Relaxed structures from a DFT study of B on Be's site in BeO (P63mc)

They can include metastable forms and reference structures, such as a clean host or a free molecule. Learned potentials proposed many of the starting structures, and made any amorphous part.

The perfect supercell (112 Be and 112 O atoms), relaxed in HSE06:
224
Lattice="-1.3421 -11.6232 4.3575 -9.3949 -6.9739 -4.3575 9.3949 2.3246 -8.7149" pbc="T T T"
O -0.001 -7.749 -11.425
O -1.343 -5.424 -11.425
O 1.341 -5.424 -11.425
O 2.684 -3.1 -11.425
Be -0.001 -6.199 -10.893
Be 1.341 -3.875 -10.893
O -1.343 -13.173 -9.247
O -0.001 -10.848 -9.247
O -1.343 -8.524 -9.247
O 1.341 -8.524 -9.247
O -2.685 -6.199 -9.247
O -0.001 -6.199 -9.247
O 2.683 -6.199 -9.247
O 1.341 -3.875 -9.247
O 4.026 -3.875 -9.247
O 5.368 -1.55 -9.247
Be -1.343 -14.723 -8.714
Be -0.001 -12.398 -8.714
Be -1.343 -10.074 -8.714
Be 1.341 -10.074 -8.714
Be -2.685 -7.749 -8.714
Be -0.001 -7.749 -8.714
Be 2.683 -7.749 -8.714
Be -4.027 -5.424 -8.714
Be -1.343 -5.424 -8.714
Be 1.341 -5.424 -8.714
Be 4.026 -5.424 -8.714
Be -0.001 -3.1 -8.714
Be 2.684 -3.1 -8.714
Be 5.368 -3.1 -8.714
Be 4.026 -0.775 -8.714
Be 6.71 -0.775 -8.714
Be 8.052 1.55 -8.714
O -1.343 -14.723 -7.068
O -2.685 -12.398 -7.068
O -0.001 -12.398 -7.068
O 2.684 -12.398 -7.068
O -4.027 -10.074 -7.068
O -1.343 -10.074 -7.068
O 1.341 -10.074 -7.068
O 4.026 -10.074 -7.068
O -5.369 -7.749 -7.068
O -2.685 -7.749 -7.068
O -0.001 -7.749 -7.068
O 2.683 -7.749 -7.068
O 5.368 -7.749 -7.068
O -4.027 -5.424 -7.068
O -1.343 -5.424 -7.068
O 1.341 -5.424 -7.068
O 4.026 -5.424 -7.068
O 6.71 -5.424 -7.068
O -0.001 -3.1 -7.068
O 2.684 -3.1 -7.068
O 5.368 -3.1 -7.068
O 8.052 -3.1 -7.068
O 4.026 -0.775 -7.068
O 6.71 -0.775 -7.068
Be -2.685 -15.498 -6.536
Be -4.027 -13.173 -6.536
Be -1.343 -13.173 -6.536
Be 1.341 -13.173 -6.536
Be -5.369 -10.848 -6.536
Be -2.685 -10.848 -6.536
Be -0.001 -10.848 -6.536
Be 2.684 -10.848 -6.536
Be -4.027 -8.524 -6.536
Be -1.343 -8.524 -6.536
Be 1.341 -8.524 -6.536
Be 4.026 -8.524 -6.536
Be -5.369 -6.199 -6.536
Be -2.685 -6.199 -6.536
Be -0.001 -6.199 -6.536
Be 2.683 -6.199 -6.536
Be 5.368 -6.199 -6.536
Be -1.343 -3.875 -6.536
Be 1.341 -3.875 -6.536
Be 4.026 -3.875 -6.536
Be 6.71 -3.875 -6.536
Be 2.684 -1.55 -6.536
Be 5.368 -1.55 -6.536
Be 8.052 -1.55 -6.536
Be 6.71 0.775 -6.536
O -5.369 -15.498 -4.889
O -2.685 -15.498 -4.889
O -6.711 -13.173 -4.889
O -4.027 -13.173 -4.889
O -1.343 -13.173 -4.889
O 1.341 -13.173 -4.889
O -5.369 -10.848 -4.889
O -2.685 -10.848 -4.889
O -0.001 -10.848 -4.889
O 2.684 -10.848 -4.889
O 5.368 -10.848 -4.889
O -6.711 -8.524 -4.889
O -4.027 -8.524 -4.889
O -1.343 -8.524 -4.889
O 1.341 -8.524 -4.889
O 4.026 -8.524 -4.889
O 6.71 -8.524 -4.889
O -5.369 -6.199 -4.889
O -2.685 -6.199 -4.889
O -0.001 -6.199 -4.889
O 2.684 -6.199 -4.889
O 5.368 -6.199 -4.889
O -1.343 -3.875 -4.889
O 1.341 -3.875 -4.889
O 4.026 -3.875 -4.889
O 6.71 -3.874 -4.889
O 2.684 -1.55 -4.889
O 5.368 -1.55 -4.889
Be -6.711 -14.723 -4.357
Be -4.027 -14.723 -4.357
Be -5.369 -12.398 -4.357
Be -2.685 -12.398 -4.357
Be -0.001 -12.398 -4.357
Be -6.711 -10.074 -4.357
Be -4.027 -10.074 -4.357
Be -1.343 -10.074 -4.357
Be 1.341 -10.074 -4.357
Be 4.026 -10.074 -4.357
Be -8.053 -7.749 -4.357
Be -5.369 -7.749 -4.357
Be -2.685 -7.749 -4.357
Be -0.001 -7.749 -4.357
Be 2.684 -7.749 -4.357
Be 5.368 -7.749 -4.357
Be -6.711 -5.424 -4.357
Be -4.027 -5.424 -4.357
Be -1.343 -5.424 -4.357
Be 1.341 -5.424 -4.357
Be 4.026 -5.424 -4.357
Be 6.71 -5.424 -4.357
Be -2.685 -3.1 -4.357
Be -0.001 -3.1 -4.357
Be 2.684 -3.1 -4.357
Be 5.368 -3.1 -4.357
Be 1.341 -0.775 -4.357
Be 4.026 -0.775 -4.357
O -8.053 -17.048 -2.711
O -6.711 -14.723 -2.711
O -4.027 -14.723 -2.711
O -8.053 -12.398 -2.711
O -5.369 -12.398 -2.711
O -2.685 -12.398 -2.711
O -0.001 -12.398 -2.711
O -6.711 -10.074 -2.711
O -4.027 -10.074 -2.711
O -1.343 -10.074 -2.711
O 1.341 -10.074 -2.711
O 4.026 -10.074 -2.711
O -5.369 -7.749 -2.711
O -2.685 -7.749 -2.711
O -0.001 -7.749 -2.711
O 2.684 -7.749 -2.711
O 5.368 -7.749 -2.711
O -4.027 -5.424 -2.711
O -1.343 -5.424 -2.711
O 1.341 -5.424 -2.711
O 4.026 -5.424 -2.711
O -2.685 -3.1 -2.711
O -0.001 -3.1 -2.711
O 2.684 -3.1 -2.711
O 1.341 -0.775 -2.711
Be -8.053 -15.498 -2.178
Be -5.369 -15.498 -2.178
Be -9.396 -13.173 -2.178
Be -6.711 -13.173 -2.178
Be -4.027 -13.173 -2.178
Be -1.343 -13.173 -2.178
Be -8.054 -10.848 -2.178
Be -5.369 -10.848 -2.178
Be -2.685 -10.849 -2.178
Be -0.001 -10.848 -2.178
Be 2.684 -10.848 -2.178
Be -6.711 -8.524 -2.178
Be -4.027 -8.524 -2.178
Be -1.343 -8.524 -2.178
Be 1.341 -8.524 -2.178
Be 4.026 -8.524 -2.178
Be -5.369 -6.199 -2.178
Be -2.685 -6.199 -2.178
Be -0.001 -6.199 -2.178
Be 2.684 -6.199 -2.178
Be -4.027 -3.875 -2.178
Be -1.343 -3.875 -2.178
Be 1.341 -3.875 -2.178
Be -0.001 -1.55 -2.178
Be 2.684 -1.55 -2.178
O -9.396 -17.822 -0.532
O -8.053 -15.498 -0.532
O -5.369 -15.498 -0.532
O -6.711 -13.173 -0.532
O -4.027 -13.173 -0.532
O -1.343 -13.173 -0.532
O -5.369 -10.848 -0.532
O -2.685 -10.848 -0.532
O -0.001 -10.848 -0.532
O 2.684 -10.848 -0.532
O -4.027 -8.524 -0.532
O -1.343 -8.524 -0.532
O 1.342 -8.524 -0.532
O -2.685 -6.199 -0.532
O -0.001 -6.199 -0.532
O -1.343 -3.875 -0.532
O 1.341 -3.875 -0.532
O -0.001 -1.55 -0.532
Be -6.711 -14.723 0
Be -5.369 -12.398 0
Be -2.685 -12.398 0
Be -4.027 -10.074 0
Be -1.343 -10.074 0
Be 1.341 -10.074 0
Be -2.685 -7.749 0
Be -0.001 -7.749 0
Be -1.343 -5.424 0
Be 1.341 -5.424 0
Be -0.001 -3.1 0
O -2.685 -12.398 1.647
O -1.343 -10.074 1.647
O -0.001 -7.749 1.647
Be -4.027 -13.173 2.179
Be -2.685 -10.848 2.179
Be -0.001 -10.849 2.179
Be -1.343 -8.524 2.179

A periodic cell (1 B, 111 Be and 112 O atoms, charge +1), relaxed in HSE06:
224
Lattice="-1.3421 -11.6232 4.3575 -9.3949 -6.9739 -4.3575 9.3949 2.3246 -8.7149" pbc="T T T"
O 0 -7.749 -11.427
O -1.344 -5.424 -11.426
O 1.343 -5.424 -11.426
O 2.683 -3.098 -11.425
Be 0 -6.197 -10.9
Be 1.341 -3.874 -10.894
O -1.344 -8.525 -9.251
O 1.343 -8.525 -9.251
O -1.342 -13.173 -9.248
O 0 -10.847 -9.246
O -2.684 -6.2 -9.243
O 0 -6.198 -9.25
O 2.684 -6.2 -9.244
O 1.341 -3.876 -9.244
O 4.025 -3.874 -9.246
O 5.364 -1.544 -9.247
Be -1.344 -14.723 -8.715
Be -0.001 -12.4 -8.716
Be -1.342 -10.074 -8.721
Be 1.342 -10.074 -8.72
Be -2.685 -7.749 -8.72
Be 0 -7.749 -8.746
Be 2.685 -7.75 -8.72
Be -4.027 -5.424 -8.714
Be -1.343 -5.424 -8.72
Be 1.342 -5.424 -8.72
Be 4.026 -5.423 -8.714
Be -0.001 -3.101 -8.715
Be 2.684 -3.102 -8.714
Be 5.364 -3.096 -8.713
Be 6.708 -0.772 -8.714
O -1.343 -14.722 -7.068
O -2.683 -12.393 -7.066
O -0.001 -12.394 -7.067
O 2.682 -12.393 -7.066
O -4.024 -10.072 -7.067
O -1.339 -10.062 -7.058
O 1.338 -10.062 -7.058
O 4.024 -10.073 -7.067
O -2.672 -7.752 -7.057
O 2.672 -7.752 -7.057
O -5.364 -7.75 -7.066
O 0 -7.749 -7.091
O 5.363 -7.75 -7.066
O -4.024 -5.426 -7.068
O -1.334 -5.434 -7.057
O 1.334 -5.434 -7.057
O 4.023 -5.426 -7.067
O 6.711 -5.425 -7.074
O -0.001 -3.103 -7.066
O 2.68 -3.104 -7.065
O 5.367 -3.1 -7.068
O 8.054 -3.102 -7.075
O 4.024 -0.774 -7.068
O 6.709 -0.775 -7.069
Be -1.327 -8.515 -6.575
Be 1.327 -8.515 -6.575
Be 0 -6.217 -6.575
Be -2.683 -15.498 -6.537
Be -4.023 -13.171 -6.534
Be -1.342 -13.174 -6.537
Be 1.341 -13.173 -6.536
Be 0 -10.853 -6.539
Be -5.366 -10.846 -6.534
Be -2.684 -10.845 -6.537
Be 2.684 -10.845 -6.537
Be -4.024 -8.525 -6.537
Be 4.024 -8.526 -6.538
Be -5.37 -6.199 -6.537
Be -2.688 -6.197 -6.539
Be 2.688 -6.198 -6.539
Be 5.369 -6.2 -6.537
Be -1.34 -3.876 -6.537
Be 1.339 -3.877 -6.537
Be 4.026 -3.875 -6.536
Be 6.711 -3.875 -6.539
Be 2.684 -1.554 -6.534
Be 5.369 -1.551 -6.536
Be 8.051 -1.551 -6.543
Be 6.713 0.774 -6.536
O -5.37 -15.496 -4.89
O -2.686 -15.499 -4.887
O -6.709 -13.171 -4.891
O -4.023 -13.168 -4.888
O -1.342 -13.172 -4.888
O 1.341 -13.172 -4.888
O -5.361 -10.845 -4.888
O -2.667 -10.826 -4.886
O 0 -10.849 -4.885
O 2.666 -10.826 -4.886
O 5.361 -10.845 -4.889
O -6.704 -8.524 -4.89
O -3.999 -8.52 -4.887
O 3.999 -8.52 -4.887
O 6.704 -8.523 -4.89
O -5.369 -6.199 -4.89
O -2.686 -6.198 -4.885
O 2.685 -6.199 -4.885
O 5.368 -6.199 -4.889
O -1.333 -3.9 -4.887
O 1.331 -3.901 -4.886
O 4.026 -3.875 -4.888
O 6.712 -3.874 -4.889
O 2.681 -1.556 -4.888
O 5.369 -1.549 -4.887
O -1.227 -8.457 -4.849
O 1.226 -8.457 -4.849
O 0 -6.333 -4.849
Be -6.71 -14.72 -4.359
Be -4.025 -14.721 -4.356
Be -5.364 -12.395 -4.354
Be -2.681 -12.397 -4.356
Be 0 -12.411 -4.354
Be 2.68 -12.397 -4.356
Be -6.708 -10.072 -4.356
Be -4.023 -10.071 -4.352
Be 4.023 -10.072 -4.353
Be 6.709 -10.073 -4.358
Be -8.052 -7.748 -4.358
Be -5.367 -7.747 -4.356
B 0 -7.749 -4.353
Be 5.367 -7.747 -4.357
Be -4.039 -5.417 -4.355
Be 4.038 -5.418 -4.355
Be 6.713 -5.424 -4.357
Be -2.686 -3.102 -4.356
Be -0.001 -3.104 -4.352
Be 2.685 -3.103 -4.356
Be 5.369 -3.099 -4.358
Be 1.341 -0.78 -4.354
Be 4.025 -0.777 -4.356
Be -1.325 -10.099 -4.34
Be 1.324 -10.099 -4.34
Be -2.698 -7.721 -4.34
Be 2.697 -7.721 -4.34
Be -1.373 -5.427 -4.34
Be 1.372 -5.427 -4.34
O 0 -7.749 -2.845
O -8.053 -17.045 -2.716
O -6.713 -14.725 -2.716
O -4.024 -14.727 -2.708
O -8.055 -12.401 -2.717
O -5.368 -12.399 -2.71
O -2.683 -12.397 -2.711
O -0.001 -12.399 -2.709
O -6.71 -10.074 -2.711
O -4.025 -10.073 -2.709
O -1.34 -10.073 -2.713
O 1.339 -10.073 -2.713
O 4.024 -10.073 -2.709
O -5.367 -7.749 -2.711
O -2.683 -7.747 -2.713
O 2.682 -7.747 -2.713
O 5.367 -7.747 -2.711
O -4.028 -5.422 -2.71
O -1.343 -5.426 -2.713
O 1.342 -5.427 -2.713
O 4.027 -5.424 -2.71
O -2.684 -3.1 -2.712
O 0 -3.102 -2.709
O 2.684 -3.101 -2.711
O 1.343 -0.775 -2.71
Be -8.054 -15.498 -2.179
Be -5.37 -15.497 -2.18
Be -9.395 -13.174 -2.18
Be -6.712 -13.174 -2.181
Be -4.027 -13.175 -2.178
Be -1.344 -13.177 -2.176
Be -5.371 -10.85 -2.177
Be -2.692 -10.855 -2.173
Be -0.001 -10.859 -2.168
Be 2.691 -10.855 -2.174
Be -8.052 -10.85 -2.186
Be -6.712 -8.524 -2.18
Be -4.036 -8.527 -2.174
Be -1.371 -8.54 -2.185
Be 1.37 -8.54 -2.185
Be 4.036 -8.526 -2.174
Be -5.373 -6.198 -2.177
Be -2.694 -6.193 -2.168
Be 0 -6.166 -2.186
Be 2.693 -6.194 -2.168
Be -4.03 -3.87 -2.177
Be -1.345 -3.864 -2.174
Be 1.344 -3.865 -2.174
Be 0 -1.547 -2.177
Be 2.685 -1.549 -2.178
O -1.334 -8.519 -0.558
O 1.333 -8.519 -0.558
O 0 -6.209 -0.558
O -9.397 -17.822 -0.534
O -8.054 -15.497 -0.533
O -5.369 -15.498 -0.532
O -6.713 -13.173 -0.532
O -4.024 -13.178 -0.531
O -1.343 -13.181 -0.53
O -0.001 -10.851 -0.533
O -5.369 -10.849 -0.529
O -2.683 -10.849 -0.532
O 2.682 -10.848 -0.533
O -4.025 -8.524 -0.532
O -2.686 -6.197 -0.534
O -1.343 -3.875 -0.534
O 1.343 -3.876 -0.533
O -0.001 -1.55 -0.532
Be -8.057 -17.047 0
Be -6.714 -14.721 0
Be -5.368 -12.4 0
Be -2.684 -12.401 0.003
Be -4.027 -10.075 0.002
Be -1.342 -10.076 -0.001
Be 1.34 -10.076 -0.001
Be -2.686 -7.746 -0.002
Be -0.001 -7.749 0
Be -1.345 -5.424 -0.003
Be 1.344 -5.424 -0.002
Be 0 -3.098 0
O -2.685 -12.398 1.647
O -1.344 -10.071 1.641
O -0.001 -7.749 1.638
Be -4.027 -13.171 2.179
Be -2.686 -10.848 2.178
Be -0.001 -10.847 2.178
Be -1.343 -8.524 2.179

A periodic cell (1 B, 111 Be and 112 O atoms, charge -1), relaxed in HSE06:
224
Lattice="-1.3421 -11.6232 4.3575 -9.3949 -6.9739 -4.3575 9.3949 2.3246 -8.7149" pbc="T T T"
O -0.002 -7.746 -11.424
O -1.342 -5.423 -11.428
O 1.341 -5.424 -11.426
O 2.683 -3.1 -11.427
Be -0.002 -6.197 -10.892
Be 1.343 -3.877 -10.89
O -1.328 -13.172 -9.254
O 0.004 -10.851 -9.255
O -1.347 -8.527 -9.26
O 1.342 -8.525 -9.251
O -2.683 -6.199 -9.253
O -0.001 -6.2 -9.251
O 4.029 -3.869 -9.256
O 5.364 -1.543 -9.25
O 2.687 -6.199 -9.246
O 1.345 -3.881 -9.245
Be -1.347 -14.722 -8.717
Be 0.005 -12.398 -8.715
Be -1.341 -10.075 -8.717
Be 1.341 -10.074 -8.715
Be -0.011 -7.755 -8.72
Be -2.686 -7.746 -8.716
Be 2.681 -7.75 -8.704
Be -4.024 -5.43 -8.71
Be -1.343 -5.428 -8.715
Be 1.341 -5.43 -8.703
Be 4.039 -5.42 -8.729
Be 0.004 -3.111 -8.704
Be 2.684 -3.104 -8.708
Be 5.37 -3.094 -8.722
Be 6.705 -0.765 -8.719
O -1.337 -14.727 -7.07
O -2.676 -12.405 -7.071
O 0.002 -12.407 -7.072
O 2.682 -12.397 -7.066
O -4.022 -10.07 -7.07
O -1.346 -10.096 -7.09
O 1.334 -10.08 -7.076
O 4.019 -10.07 -7.064
O -0.026 -7.765 -7.099
O -5.377 -7.743 -7.074
O -2.706 -7.743 -7.089
O 2.667 -7.748 -7.064
O 5.364 -7.743 -7.07
O -4.034 -5.424 -7.066
O -1.351 -5.43 -7.074
O 1.335 -5.442 -7.064
O 4.055 -5.409 -7.103
O 6.725 -5.421 -7.087
O 0.001 -3.111 -7.061
O 2.687 -3.107 -7.067
O 5.377 -3.092 -7.079
O 8.057 -3.098 -7.075
O 4.023 -0.773 -7.071
O 6.711 -0.773 -7.075
Be 1.296 -8.525 -6.551
Be -0.024 -6.24 -6.55
Be 2.717 -6.181 -6.555
Be -2.679 -15.497 -6.536
Be -4.018 -13.176 -6.533
Be -1.34 -13.178 -6.534
Be 1.341 -13.174 -6.534
Be -2.684 -10.854 -6.532
Be -0.012 -10.853 -6.536
Be -5.364 -10.842 -6.534
Be 2.675 -10.84 -6.531
Be -4.032 -8.521 -6.533
Be -1.373 -8.543 -6.498
Be 4.005 -8.511 -6.496
Be -5.374 -6.2 -6.536
Be -2.693 -6.21 -6.535
Be 5.38 -6.194 -6.543
Be -1.337 -3.888 -6.526
Be 1.343 -3.9 -6.494
Be 4.036 -3.868 -6.539
Be 6.715 -3.873 -6.544
Be 2.681 -1.557 -6.534
Be 5.368 -1.545 -6.541
Be 8.05 -1.548 -6.539
Be 6.709 0.775 -6.54
O 2.85 -6.104 -4.966
O -5.353 -15.508 -4.866
O -2.679 -15.504 -4.887
O -6.7 -13.168 -4.852
O -4.03 -13.189 -4.881
O -1.345 -13.192 -4.887
O 1.34 -13.179 -4.889
O -5.379 -10.852 -4.884
O -2.717 -10.896 -4.892
O -0.024 -10.881 -4.895
O 2.66 -10.836 -4.888
O 5.359 -10.844 -4.89
O -1.515 -8.625 -4.949
O 1.203 -8.568 -4.926
O -6.728 -8.519 -4.888
O -4.083 -8.529 -4.893
O 4.023 -8.516 -4.882
O 6.712 -8.52 -4.893
O -0.107 -6.298 -4.925
O -5.385 -6.196 -4.89
O -2.722 -6.205 -4.894
O 5.415 -6.188 -4.897
O -1.341 -3.901 -4.884
O 1.347 -3.881 -4.879
O 6.719 -3.872 -4.9
O 4.058 -3.84 -4.894
O 2.683 -1.548 -4.891
O 5.37 -1.539 -4.899
Be -2.689 -12.414 -4.354
Be -0.011 -12.408 -4.357
Be 2.676 -12.387 -4.36
Be -6.712 -10.067 -4.35
Be -4.032 -10.077 -4.367
Be -1.374 -10.062 -4.39
Be 1.288 -10.077 -4.359
Be 6.699 -10.066 -4.361
Be 4.004 -10.033 -4.36
Be -2.688 -7.784 -4.391
Be -8.062 -7.746 -4.358
Be -5.385 -7.749 -4.358
Be 5.344 -7.748 -4.364
Be -1.37 -5.468 -4.359
Be -4.037 -5.43 -4.36
Be 4.099 -5.383 -4.368
Be 6.731 -5.422 -4.359
Be -2.677 -3.109 -4.356
Be 0.024 -3.136 -4.357
Be 2.672 -3.119 -4.362
Be 5.381 -3.083 -4.359
Be 1.339 -0.782 -4.362
Be 4.022 -0.776 -4.361
Be -6.698 -14.725 -4.349
Be -4.019 -14.731 -4.345
Be -5.359 -12.396 -4.343
Be 2.486 -7.52 -4.237
B 0.652 -7.373 -4.159
Be 1.442 -5.711 -4.236
O 0.046 -7.723 -2.779
O -8.058 -17.045 -2.713
O -6.708 -14.723 -2.703
O -4.022 -14.727 -2.699
O -8.051 -12.395 -2.706
O -5.362 -12.397 -2.699
O -2.682 -12.407 -2.704
O -0.001 -12.404 -2.709
O -6.708 -10.071 -2.704
O -4.026 -10.075 -2.714
O -1.343 -10.08 -2.721
O 1.34 -10.064 -2.709
O 4.029 -10.076 -2.706
O -5.373 -7.746 -2.709
O -2.687 -7.746 -2.723
O 5.386 -7.749 -2.706
O -4.027 -5.422 -2.712
O -1.332 -5.429 -2.709
O 4.046 -5.415 -2.703
O -2.684 -3.099 -2.71
O -0.001 -3.092 -2.702
O 2.693 -3.085 -2.705
O 1.336 -0.771 -2.713
O 2.746 -7.75 -2.616
O 1.373 -5.37 -2.616
Be -1.338 -8.523 -2.261
Be -8.051 -15.497 -2.179
Be -5.366 -15.502 -2.173
Be -9.393 -13.171 -2.181
Be -6.707 -13.171 -2.174
Be -4.021 -13.177 -2.169
Be -1.341 -13.186 -2.171
Be -2.681 -10.85 -2.186
Be -8.052 -10.845 -2.176
Be -5.364 -10.845 -2.173
Be -0.005 -10.848 -2.186
Be 2.684 -10.845 -2.183
Be -6.711 -8.522 -2.174
Be -4.021 -8.524 -2.191
Be 1.387 -8.52 -2.157
Be 4.058 -8.53 -2.163
Be -5.368 -6.197 -2.182
Be -2.681 -6.204 -2.189
Be 0.028 -6.163 -2.157
Be -4.027 -3.872 -2.18
Be -1.338 -3.872 -2.182
Be 1.353 -3.843 -2.163
Be -0.007 -1.546 -2.181
Be 2.682 -1.544 -2.181
Be 2.708 -6.186 -2.128
O -1.325 -8.515 -0.573
O -9.401 -17.82 -0.536
O -8.051 -15.496 -0.533
O -5.371 -15.498 -0.528
O -6.709 -13.172 -0.53
O -4.025 -13.178 -0.525
O -1.345 -13.181 -0.528
O -5.368 -10.847 -0.528
O -2.684 -10.848 -0.535
O -0.001 -10.85 -0.537
O 2.682 -10.846 -0.534
O -4.017 -8.525 -0.545
O 1.344 -8.523 -0.525
O -2.682 -6.195 -0.541
O 0.003 -6.198 -0.525
O -1.344 -3.872 -0.533
O 1.339 -3.856 -0.509
O -0.009 -1.544 -0.532
Be -8.06 -17.046 -0.001
Be -6.709 -14.721 0.003
Be -5.368 -12.396 0.01
Be -2.681 -12.402 0.001
Be -4.027 -10.072 0.002
Be -1.341 -10.067 -0.019
Be 1.34 -10.077 -0.001
Be -2.672 -7.749 -0.022
Be 0.001 -7.749 -0.003
Be -1.344 -5.42 -0.003
Be 1.348 -5.413 0.008
Be -0.005 -3.091 0.004
O -2.69 -12.393 1.647
O -1.344 -10.067 1.635
O 0.003 -7.748 1.641
Be -4.035 -13.166 2.182
Be -2.692 -10.842 2.177
Be -0.007 -10.846 2.173
Be -1.338 -8.522 2.173
